Relaxed surfaces of Ti3N2 (Immm)

Miller indices refer to the conventional cell with roughly a = 3.0 Å, b = 8.9 Å, c = 4.2 Å. A slab's termination, or an adsorbate's site, needn't be the most stable one. Unless it was free, the lattice is the bulk crystal's, which may come from another functional.

A (001) slab (10 N and 15 Ti atoms), relaxed in r2SCAN:
25
Lattice="3.019 0 0 0 9.0966 0 0 0 22.9597" pbc="T T F"
N 1.51 1.518 7.267
N 1.51 7.578 7.267
Ti 0 2.844 7.415
Ti 0 6.253 7.415
Ti 0 0 7.547
Ti 1.51 1.646 9.433
N 0 3.065 9.41
N 0 6.032 9.41
Ti 1.51 7.451 9.433
Ti 1.51 4.548 9.481
Ti 0 0 11.48
N 1.51 1.469 11.48
Ti 0 2.886 11.48
Ti 0 6.211 11.48
N 1.51 7.627 11.48
Ti 1.51 1.646 13.527
Ti 1.51 4.548 13.479
Ti 1.51 7.451 13.527
N 0 3.065 13.55
N 0 6.032 13.55
Ti 0 0 15.412
Ti 0 2.844 15.545
Ti 0 6.253 15.545
N 1.51 1.518 15.693
N 1.51 7.578 15.693

A (001) slab with H added as an adsorbate (1 H, 20 N and 30 Ti atoms), relaxed in r2SCAN with the first 30 atoms held:
51
Lattice="6.0381 0 0 0 9.0966 0 0 0 22.9597" pbc="T T F"
N 1.51 1.518 6.017
N 4.529 1.518 6.017
N 1.51 7.578 6.017
N 4.529 7.578 6.017
Ti 0 2.844 6.165
Ti 3.019 2.844 6.165
Ti 0 6.253 6.165
Ti 3.019 6.253 6.165
Ti 0 0 6.297
Ti 3.019 0 6.297
Ti 1.51 1.646 8.183
Ti 4.529 1.646 8.183
N 0 3.065 8.16
N 3.019 3.065 8.16
Ti 1.51 4.548 8.231
Ti 4.529 4.548 8.231
N 0 6.032 8.16
N 3.019 6.032 8.16
Ti 1.51 7.451 8.183
Ti 4.529 7.451 8.183
Ti 0 0 10.23
Ti 3.019 0 10.23
N 1.51 1.469 10.23
N 4.529 1.469 10.23
Ti 0 2.886 10.23
Ti 3.019 2.886 10.23
Ti 0 6.211 10.23
Ti 3.019 6.211 10.23
N 1.51 7.627 10.23
N 4.529 7.627 10.23
Ti 1.51 4.548 12.227
Ti 4.529 4.548 12.21
Ti 1.51 1.637 12.281
Ti 4.529 1.632 12.277
N 3.02 3.06 12.293
N 6.037 3.06 12.293
N 3.02 6.036 12.293
N 6.037 6.036 12.293
Ti 1.51 7.459 12.28
Ti 4.529 7.464 12.278
Ti 3.021 0.001 14.178
Ti 6.036 0.001 14.178
Ti 0.005 2.838 14.288
Ti 3.014 2.838 14.288
H 4.529 4.547 14.268
Ti 0.006 6.258 14.287
Ti 3.013 6.258 14.287
N 1.51 1.522 14.456
N 4.529 1.521 14.455
N 1.51 7.577 14.456
N 4.529 7.576 14.455

A (001) slab with H added as an adsorbate (1 H, 20 N and 30 Ti atoms), relaxed in r2SCAN with the first 30 atoms held:
51
Lattice="6.0381 0 0 0 9.0966 0 0 0 22.9597" pbc="T T F"
N 1.51 1.518 6.017
N 4.529 1.518 6.017
N 1.51 7.578 6.017
N 4.529 7.578 6.017
Ti 0 2.844 6.165
Ti 3.019 2.844 6.165
Ti 0 6.253 6.165
Ti 3.019 6.253 6.165
Ti 0 0 6.297
Ti 3.019 0 6.297
Ti 1.51 1.646 8.183
Ti 4.529 1.646 8.183
N 0 3.065 8.16
N 3.019 3.065 8.16
Ti 1.51 4.548 8.231
Ti 4.529 4.548 8.231
N 0 6.032 8.16
N 3.019 6.032 8.16
Ti 1.51 7.451 8.183
Ti 4.529 7.451 8.183
Ti 0 0 10.23
Ti 3.019 0 10.23
N 1.51 1.469 10.23
N 4.529 1.469 10.23
Ti 0 2.886 10.23
Ti 3.019 2.886 10.23
Ti 0 6.211 10.23
Ti 3.019 6.211 10.23
N 1.51 7.627 10.23
N 4.529 7.627 10.23
Ti 1.512 4.548 12.223
Ti 4.526 4.548 12.223
Ti 1.507 1.644 12.28
Ti 4.531 1.644 12.28
N 0 3.064 12.314
N 3.019 3.064 12.29
N 0 6.032 12.314
N 3.019 6.033 12.29
Ti 1.507 7.453 12.28
Ti 4.531 7.453 12.28
Ti 0 0 14.151
Ti 3.019 0 14.156
Ti 3.019 2.827 14.27
Ti 0 2.939 14.333
Ti 0 6.158 14.333
Ti 3.019 6.27 14.27
N 1.501 1.537 14.438
N 4.537 1.537 14.438
N 1.501 7.559 14.438
N 4.537 7.559 14.438
H 0 4.548 15.381

A (130) slab (8 N and 12 Ti atoms), relaxed in r2SCAN:
20
Lattice="4.1298 0 0 -2.0649 6.4183 0 0 0 21.3286" pbc="T T F"
N 2.065 6.316 7.337
N 2.065 2.13 7.363
Ti 0 1.956 7.452
Ti 2.065 0.093 7.576
Ti 2.065 4.204 7.594
Ti 2.065 6.343 9.488
N 2.065 0.007 9.627
Ti 2.065 2.107 9.614
N 2.065 4.238 9.577
Ti 0 4.356 9.689
Ti 2.065 4.192 11.64
Ti 2.065 0.023 11.714
N 2.065 2.123 11.702
Ti 0 2.206 11.841
N 0 4.311 11.752
Ti 0 4.344 13.735
Ti 2.065 2.037 13.752
Ti 0 0.175 13.877
N 2.065 0 13.966
N 0 2.232 13.992

A (130) slab with H added as an adsorbate (1 H, 16 N and 24 Ti atoms), relaxed in r2SCAN with the first 20 atoms held:
41
Lattice="2.0649 6.4183 0 -8.2597 0 0 0 0 21.3286" pbc="T T F"
N -6.195 2.13 6.113
N -2.065 2.13 6.113
N -6.195 6.316 6.087
N -2.065 6.316 6.087
Ti -4.13 1.956 6.202
Ti 0 1.956 6.202
Ti -6.195 0.093 6.326
Ti -2.065 0.093 6.326
Ti -6.195 4.204 6.344
Ti -2.065 4.204 6.344
Ti -6.195 6.343 8.238
Ti -2.065 6.343 8.238
N -6.195 4.238 8.327
N -2.065 4.238 8.327
N -6.195 0.007 8.377
N -2.065 0.007 8.377
Ti -6.195 2.107 8.364
Ti -2.065 2.107 8.364
Ti -4.13 4.356 8.439
Ti 0 4.356 8.439
Ti -6.194 4.189 10.383
Ti -2.065 4.209 10.385
Ti -6.212 0.021 10.459
Ti -2.047 0.021 10.458
N -6.196 2.12 10.457
N -2.064 2.128 10.46
N -4.133 4.305 10.498
N 0.004 4.308 10.5
Ti -4.13 2.201 10.587
Ti 0.001 2.211 10.593
Ti -6.19 2.028 12.504
Ti -2.069 2.024 12.505
Ti -4.16 4.344 12.486
H -2.068 4.274 12.529
Ti 0.031 4.348 12.489
Ti -4.128 0.163 12.608
Ti -0.001 0.18 12.64
N -6.201 0.001 12.723
N -2.058 0.002 12.726
N -4.131 2.225 12.736
N 0.003 2.234 12.744

A (130) slab with H added as an adsorbate (1 H, 16 N and 24 Ti atoms), relaxed in r2SCAN with the first 20 atoms held:
41
Lattice="2.0649 6.4183 0 -8.2597 0 0 0 0 21.3286" pbc="T T F"
N -6.195 2.13 6.113
N -2.065 2.13 6.113
N -6.195 6.316 6.087
N -2.065 6.316 6.087
Ti -4.13 1.956 6.202
Ti 0 1.956 6.202
Ti -6.195 0.093 6.326
Ti -2.065 0.093 6.326
Ti -6.195 4.204 6.344
Ti -2.065 4.204 6.344
Ti -6.195 6.343 8.238
Ti -2.065 6.343 8.238
N -6.195 4.238 8.327
N -2.065 4.238 8.327
N -6.195 0.007 8.377
N -2.065 0.007 8.377
Ti -6.195 2.107 8.364
Ti -2.065 2.107 8.364
Ti -4.13 4.356 8.439
Ti 0 4.356 8.439
N -6.198 2.107 10.446
Ti -6.193 4.179 10.361
Ti -2.064 4.211 10.391
Ti -6.283 0.012 10.455
Ti -1.975 0.03 10.464
N -2.059 2.139 10.476
N -4.137 4.302 10.509
N 0.01 4.321 10.52
Ti -4.12 2.197 10.586
Ti -0.007 2.233 10.611
Ti -6.185 1.999 12.475
Ti -2.071 2.055 12.52
Ti -4.302 4.353 12.496
Ti 0.185 4.375 12.512
Ti -4.122 0.13 12.584
N -6.192 0.002 12.692
N -2.061 0.041 12.706
Ti -0.001 0.189 12.703
N -4.144 2.204 12.727
N 0.02 2.259 12.748
H -6.197 4.711 13.363
